Relaxed structures from a DFT study of an O vacancy near the interface of amorphous Al2O3 on amorphous InGaZnO4

They can include metastable forms and reference structures, such as a clean host or a free molecule. Learned potentials proposed many of the starting structures, and made any amorphous part.

A periodic cell (Al104Ga40In40O315Zn40), relaxed in HSE06:
539
Lattice="11 11 0 -11 11 0 0 0 25.6374" pbc="T T T"
O -3.433 9.469 0.223
O 7.576 9.47 0.217
O 0.254 9.918 0.234
O 0.27 20.907 0.224
Ga -2.692 3.756 0.282
Ga -2.712 14.756 0.321
In 2.582 3.954 0.475
In 2.577 14.966 0.48
O -5.317 7.205 0.646
O 5.695 7.203 0.634
Zn 6.913 11.237 0.646
Zn -4.096 11.231 0.672
Zn -7.458 11.554 0.666
Zn 3.53 11.567 0.661
O -2.019 5.337 1.04
In 3.571 7.525 1.043
In -1.592 20.083 1.044
Ga -5.32 5.319 1.054
In -0.046 6.138 1.148
In -7.439 7.522 1.091
O 1.386 7.717 1.109
In -1.604 9.083 1.053
Ga -5.319 16.315 1.064
O -2.045 16.335 1.1
In -0.07 17.142 1.144
O 1.379 18.712 1.123
O -5.148 14.218 1.187
O 5.824 14.239 1.159
O 3.829 5.405 1.26
O 3.829 16.399 1.3
O -1.926 2.696 1.603
Zn -0.015 2.884 1.602
O -7.661 9.804 1.563
O 3.321 9.838 1.578
O -7.933 13.226 1.627
O 3.033 13.228 1.631
O -1.925 13.691 1.629
Zn -0.012 13.904 1.635
O 0.385 0.957 1.714
O 0.37 11.966 1.734
Zn 1.447 9.646 1.827
Zn -9.54 9.651 1.833
O 0.902 4.471 2.185
O 0.899 15.511 2.202
O -5.205 11.301 2.332
O 5.818 11.312 2.316
O -1.372 7.534 2.515
O -2.218 10.564 2.5
O 8.811 10.574 2.47
O -1.315 18.549 2.519
Ga -5.18 13.118 2.601
Ga 5.806 13.132 2.558
O -4.634 5.592 2.847
O -4.64 16.573 2.846
Zn -2.586 5.804 2.878
O 4.261 7.717 3.044
Zn -2.557 16.813 2.967
O -6.744 7.721 3.114
Ga -0.652 11.295 3.091
Ga 10.377 11.29 3.083
In -6.716 9.903 3.436
Ga -8.14 13.035 3.423
Ga 2.825 13.039 3.431
Zn -2.145 2.875 3.512
O 0.382 9.717 3.486
In 4.236 9.892 3.462
Zn -2.154 13.856 3.536
O 0.439 20.75 3.52
O 1.027 6.709 3.706
O 7.154 13.091 3.812
O 1.106 17.768 3.767
O -3.832 13.03 3.863
O -6.397 13.667 3.915
O 4.585 13.685 3.864
Zn 4.96 15.698 3.941
Ga 1.322 4.865 3.971
Ga -0.29 7.97 3.956
Zn -6.019 15.687 3.992
Ga 1.361 15.917 3.977
Ga -0.236 19.009 3.957
In 7.352 10.934 4.095
O -8.093 11.35 4.072
O 2.877 11.367 4.13
O -1.743 4.592 4.225
Zn 2.854 7.119 4.233
In 6.006 7.348 4.216
In -3.631 10.91 4.189
In -5.012 7.341 4.313
O -1.688 15.539 4.285
O 1.651 3 4.36
O -4.989 9.396 4.418
O 6.005 9.403 4.369
O 1.641 14.042 4.368
Zn 2.895 18.179 4.399
O -0.896 1.46 4.475
O 3.186 5.192 4.544
O -0.884 12.454 4.502
O 3.209 16.215 4.6
O -3.117 17.891 4.935
Zn 1.576 10.187 5.026
O -3.146 6.952 5.06
O 2.938 8.836 5.096
Zn -9.352 10.285 5.1
O -7.987 8.92 5.235
O -2.252 10.09 5.536
O 8.691 10.066 5.458
Ga 5.681 13.44 5.491
O -4.804 15.224 5.489
O 6.115 15.255 5.511
Ga -5.295 13.432 5.559
Zn 0.173 2.867 5.673
O -0.408 8.104 5.748
Zn 0.104 13.985 5.661
O -0.431 19.106 5.746
O 0.811 4.874 5.885
In -2.77 5.045 5.929
O 6.538 11.901 5.915
O 0.844 15.928 5.901
O -4.531 11.842 5.996
In -2.795 16.002 5.951
O 5.088 6.909 6.07
O -5.976 6.903 6.167
In 2.771 4.05 6.373
In 2.772 15.051 6.385
In 9.736 11.498 6.468
In -1.239 11.556 6.525
In -2.416 19.221 6.511
In -2.371 8.264 6.614
O 4.118 13.345 6.582
Zn 0.25 6.526 6.712
O -10.3 10.681 6.731
O 0.807 10.74 6.73
O -6.769 13.468 6.735
Zn 0.202 17.541 6.702
In 3.839 8.302 6.897
O -1.24 2.563 7.039
In -7.072 8.423 7.011
O -1.284 13.614 7.049
Zn 2.709 11.948 7.099
O 1.533 2.475 7.194
O 1.471 13.552 7.187
Zn -5.388 5.388 7.344
O 4.123 10.404 7.272
O -1.644 6.325 7.387
Zn -5.365 16.559 7.404
O -1.683 17.319 7.359
Zn -8.047 12.131 7.504
O 1.711 7.693 7.588
In 6.324 10.823 7.631
O 1.712 18.692 7.629
O -3.573 4.392 7.723
O -6.927 10.497 7.711
O 7.047 8.838 7.794
O -3.997 8.877 7.849
In -4.721 10.902 7.815
O -3.623 15.434 7.786
O 3.916 4.767 7.91
Ga 0.808 9.302 7.918
Ga 0.808 20.308 7.945
O 3.977 15.505 8.035
O 8.394 11.409 8.118
O -2.599 11.439 8.182
In 8.063 13.529 8.475
In -2.905 13.584 8.544
O -0.887 9.053 8.643
O 6.06 12.877 8.649
Ga 4.392 13.702 8.55
Ga -6.417 14.146 8.707
O -0.856 20.064 8.722
In 0.194 3.004 8.756
O -4.91 12.971 8.762
In 0.223 14.033 8.814
Zn -2.493 5.48 8.999
O 4.174 8.33 8.983
Zn -2.545 16.553 9.023
O -6.76 8.17 9.082
O 3.31 12.167 9.097
Ga 3.853 10.216 9.169
O -5.001 6.034 9.27
O 5.993 6.189 9.302
O 1.955 9.776 9.342
O -9.041 9.819 9.382
Zn 2.295 7.54 9.536
O -0.053 12.101 9.541
O -7.586 12.809 9.454
Zn 2.212 18.263 9.458
O -0.116 1.11 9.576
O -1.624 3.761 9.615
Ga -7.155 9.904 9.63
In -4.614 8.06 9.658
In 6.279 8.194 9.651
O -1.572 14.816 9.652
O 5.669 10.379 9.769
O 1.592 3.952 9.912
In 9.309 10.868 9.943
O -5.338 10.355 9.973
In -1.638 10.918 10.002
O 1.651 14.896 10.028
Ga -0.98 7.888 10.141
Zn 1.648 11.515 10.133
O -2.652 7.042 10.232
Ga -0.989 18.899 10.204
Zn -9.523 11.396 10.263
Ga 4.74 16.233 10.333
O -2.638 18.07 10.274
Ga 4.792 5.177 10.373
O 0.521 6.923 10.389
O 4.509 14.389 10.379
O 0.486 17.861 10.406
Zn 6.115 12.229 10.554
Zn -4.861 12.266 10.599
O 8.07 12.447 10.6
O -2.904 12.478 10.637
O 3.26 6.414 10.763
O 3.25 17.35 10.753
Ga 2.777 2.865 10.902
Ga 2.853 14.013 11.197
O -1.245 9.351 11.307
O -1.206 20.392 11.346
In 1.336 5.315 11.552
In 1.15 16.277 11.645
In -1.797 2.818 11.681
O -7.551 9.415 11.703
O -8.948 12.38 11.717
O 2.171 12.404 11.715
In -1.805 13.83 11.76
Ga -6.722 7.439 11.945
O 3.398 9.352 11.854
O -5.537 5.873 12.009
O 5.476 5.925 12.045
Zn -3.419 6.231 11.985
Ga 4.247 7.49 11.979
O -5.077 8.418 11.968
O 5.902 8.49 11.97
Zn -3.446 17.267 11.98
O -0.07 3.76 12.163
O 3.038 4.098 12.224
O -5.77 12.248 12.258
O 5.276 12.198 12.262
O -0.053 14.654 12.305
O -2.875 4.471 12.402
Zn -5.869 10.318 12.358
Zn 4.995 10.316 12.435
O -2.877 15.505 12.413
O 2.826 15.242 12.537
O -0.864 12.058 12.806
O -0.865 1.155 12.864
Ga 0.952 1.292 13.146
Ga -1.178 8.905 13.101
Ga 0.957 12.246 13.078
Ga -1.192 19.935 13.139
O -2.677 7.716 13.215
O -2.684 18.753 13.235
Ga -8.663 9.142 13.293
Ga 2.305 9.095 13.333
Zn 4.363 4.831 13.382
O 0.566 8.228 13.406
Zn 4.373 15.829 13.429
O 0.581 19.294 13.418
O 3.274 7.335 13.514
O 3.302 18.441 13.461
O 0.831 5.524 13.672
Ga -5.059 13.035 13.719
Ga 5.963 13.006 13.722
O 0.557 16.616 13.657
Ga -4.282 8.399 13.78
Ga 6.699 8.428 13.773
O -3.208 13.164 13.791
Al 0.029 3.998 13.906
O 1.54 10.72 13.931
O -9.419 10.755 13.924
O 7.806 13.184 13.867
O 5.887 14.809 14.022
Al -3.228 4.038 14.075
O -4.715 10.161 14.059
O 6.269 10.179 14.095
O -5.112 14.833 14.053
Al -3.23 15.043 14.073
Al 0.074 14.984 14.1
O 1.044 2.641 14.352
O 1.027 13.512 14.353
Al 0.724 6.937 14.632
O -1.496 9.9 14.591
O 9.511 9.922 14.636
Al 0.653 17.997 14.648
O -1.493 3.926 14.84
In -1.682 12.04 14.795
In 9.3 12.036 14.833
O -1.553 14.788 14.861
O -3.534 5.561 15.039
O -3.508 16.566 15.045
O -7.844 9.244 15.092
O 3.138 9.215 15.108
O -5.233 7.597 15.226
O 5.752 7.587 15.223
O 4.144 5.671 15.317
Al -7.331 7.516 15.312
Al 3.678 7.492 15.325
O 4.144 16.703 15.309
O -5.679 12.424 15.386
O 5.331 12.431 15.402
O -0.759 7.184 15.544
O -0.779 18.238 15.628
Al -9.017 10.426 15.674
Al 1.973 10.414 15.674
Al -4.8 10.909 15.665
Al 6.201 10.913 15.698
O 2.004 17.774 15.704
Al -5.165 5.682 15.837
O 2.01 6.773 15.784
O 3.097 14.404 15.848
Al -5.157 16.654 15.805
O 3.085 3.398 15.863
Al -2.311 6.442 16.015
Al -1.126 8.919 16.026
Al 1.404 2.539 16.122
Al 2.503 5.053 16.127
Al 1.43 13.518 16.096
O 0.688 15.263 16.08
Al 2.468 16.05 16.078
Al -2.346 17.483 16.062
Al -1.158 19.965 16.112
O -3.166 11.302 16.218
O 7.837 11.283 16.258
O -8.764 12.003 16.315
O 2.256 11.986 16.321
O -0.467 1.89 16.407
O 0.719 4.27 16.395
O -2.761 8.19 16.362
O 8.193 8.226 16.379
O 0.486 9.627 16.381
Al -6.394 13.743 16.427
Al 4.611 13.747 16.43
O 0.498 20.651 16.376
O -0.46 12.863 16.472
Al -1.14 3.586 16.677
Al -1.182 14.555 16.675
O -5.437 9.724 16.79
O 5.546 9.734 16.808
O -5.242 15.079 16.779
O 5.752 15.095 16.782
Al -4.442 8.197 16.936
Al 6.508 8.187 16.938
O -2.069 5.136 17.202
O 8.081 13.8 17.223
O -2.06 16.132 17.203
O -7.044 7.659 17.281
O 4 7.657 17.299
O -2.918 13.799 17.253
O -4.36 6.379 17.376
O -4.34 17.36 17.364
Al -3.707 4.312 17.622
Al -3.712 15.32 17.625
O 2.737 10.146 17.692
O -8.252 10.159 17.684
Al -6.788 9.299 17.838
Al -3.094 12.139 17.775
Al 7.91 12.155 17.791
O 2.519 16.22 17.848
O 2.614 5.218 17.893
Al 4.205 9.304 17.853
O -6.698 12.915 17.937
O 4.298 12.924 17.944
O 1.538 2.536 18.11
Al 0.994 9.564 18.099
O 1.549 13.578 18.061
Al 1 20.578 18.087
Al -8.359 12.044 18.156
Al 2.639 12.041 18.154
Al 2.77 6.884 18.347
Al 2.74 17.877 18.335
O -0.707 3.484 18.527
Al 1.136 4.325 18.496
O -0.669 14.506 18.497
O -0.816 20.084 18.527
O 1.397 7.935 18.582
O -0.789 9.079 18.587
O -4.507 11.522 18.646
Al -0.106 12.78 18.63
Al 1.156 15.302 18.631
O 1.378 18.944 18.567
Al -0.097 1.795 18.721
O -4.238 8.488 18.712
O 6.734 8.474 18.719
O 6.494 11.535 18.658
O -1.666 11.797 18.748
O 0.882 11.201 18.825
O 9.343 11.81 18.759
O 0.106 5.748 18.854
O -10.127 11.182 18.858
O 0.121 16.742 18.889
Al -3.788 6.769 19.148
Al -3.793 17.767 19.148
Al -1.534 5.037 19.222
Al -1.539 16.041 19.208
O -3.535 4.729 19.333
Al -0.299 7.423 19.282
O -3.531 15.734 19.335
O -2.054 17.825 19.325
Al -0.304 18.429 19.269
O -2.056 6.819 19.351
Al -5.875 12.496 19.476
Al 5.117 12.497 19.482
O -6.439 9.334 19.625
O 4.559 9.347 19.634
Al 9.494 10.291 19.646
Al -1.513 10.292 19.657
Al -4.61 9.955 19.791
Al 6.387 9.959 19.791
O -7.651 11.868 19.889
O 3.344 11.867 19.894
O 3.466 17.735 19.943
O 3.484 6.756 19.963
O 1.85 4.269 20.304
O 1.875 15.244 20.34
O -5.046 6.383 20.351
O 5.964 6.381 20.363
O 0.455 12.914 20.436
O 0.45 1.891 20.494
O -3.002 10.169 20.507
O 8.004 10.164 20.497
O -5.009 13.792 20.457
O 5.978 13.8 20.457
Al -6.148 7.757 20.742
Al 4.863 7.762 20.746
Al -10.02 11.174 20.74
Al 0.973 11.201 20.715
O 2.052 9.754 20.846
Al -4.847 15.615 20.791
Al 6.154 15.62 20.784
O -8.922 9.74 20.856
Al -7.235 10.458 20.946
O -5.424 11.342 20.88
O 5.578 11.347 20.889
O -1.232 15.705 20.941
O -1.221 4.702 20.951
Al 2.945 5.467 21.03
O 0.112 7.46 21.007
Al 3.749 10.443 20.956
O 0.109 18.469 20.995
O -0.559 10.38 21.087
Al 2.95 16.472 21.052
O -0.552 21.343 21.083
Al 1.313 3.03 21.444
O -4.795 8.779 21.45
O 6.213 8.783 21.454
Al 1.293 14.001 21.47
O 4.369 4.56 21.626
O 4.375 15.574 21.635
Al 0.075 5.771 21.813
Al 1.662 8.17 21.766
Al -4.399 12.656 21.818
Al 6.594 12.664 21.812
Al 0.054 16.778 21.801
Al 1.664 19.159 21.773
O -7.38 8.231 22.007
O 3.628 8.291 21.997
O 1.849 6.292 22.147
Al -3.408 9.618 22.133
Al 7.597 9.625 22.128
O 1.823 17.273 22.147
O 8.255 13.345 22.239
O -3.814 4.856 22.299
O -2.738 13.346 22.254
O -3.817 15.849 22.309
Al -2.133 4.198 22.385
Al -2.13 15.199 22.391
O 0.995 11.476 22.527
O -8.314 13.446 22.482
O 2.685 13.463 22.498
O 0.473 3.997 22.631
O -10 11.423 22.55
O 0.429 14.972 22.634
O -7.134 10.932 22.753
O 3.86 10.946 22.757
Al -0.395 10.248 22.869
Al -6.859 14.353 22.903
Al 4.14 14.367 22.908
Al -0.395 21.22 22.873
O -1.942 9.078 22.987
O 9.054 9.072 22.988
O -4.009 11.104 23.002
O 7 11.112 23.006
O -1.203 5.939 23.09
O -5.394 13.384 23.125
O 5.603 13.393 23.123
O -1.213 16.938 23.082
O 0.761 8.862 23.269
Al -8.535 11.85 23.299
Al 2.46 11.861 23.301
O 0.755 19.827 23.274
O -5.962 6.452 23.61
O 5.034 6.47 23.584
Al -6.853 7.913 23.639
Al 4.149 7.936 23.622
Al -4.416 5.764 23.704
Al -5.649 10.841 23.726
Al 5.35 10.851 23.721
Al -4.428 16.761 23.708
Al -1.714 7.463 23.756
Al -1.719 18.459 23.756
Al -2.302 12.734 23.873
Al 8.691 12.715 23.852
O -1.684 3.539 24.178
O -3.415 7.167 24.188
O -5.637 9.134 24.236
O 5.368 9.146 24.236
O -1.01 11.54 24.178
O 9.983 11.523 24.172
O -1.697 14.552 24.207
O -3.417 18.16 24.187
Al 0.101 3.931 24.313
Al 0.089 14.93 24.326
O -6.94 14.469 24.671
O 4.056 14.486 24.673
O 2.829 8.069 24.752
O 2.83 19.041 24.77
Al 1.035 8.406 25.004
O -8.858 11.542 24.96
O 2.125 11.546 24.958
Al -5.287 13.645 25.024
Al 5.71 13.655 25.013
Al 1.044 19.387 25.012
O -4.307 4.618 25.094
O -4.323 15.614 25.103
O 0.998 5.125 25.22
O -0.734 7.671 25.224
Al -4.449 8.221 25.185
Al 6.558 8.225 25.178
O -5.805 11.811 25.218
O 5.188 11.822 25.214
O -3.499 12.962 25.183
O 7.499 12.967 25.167
O 0.989 16.131 25.22
O -0.74 18.66 25.225
O 0.563 2.565 25.318
O 0.557 13.577 25.345
Al 0.431 0.738 25.481
Al 0.421 11.75 25.5
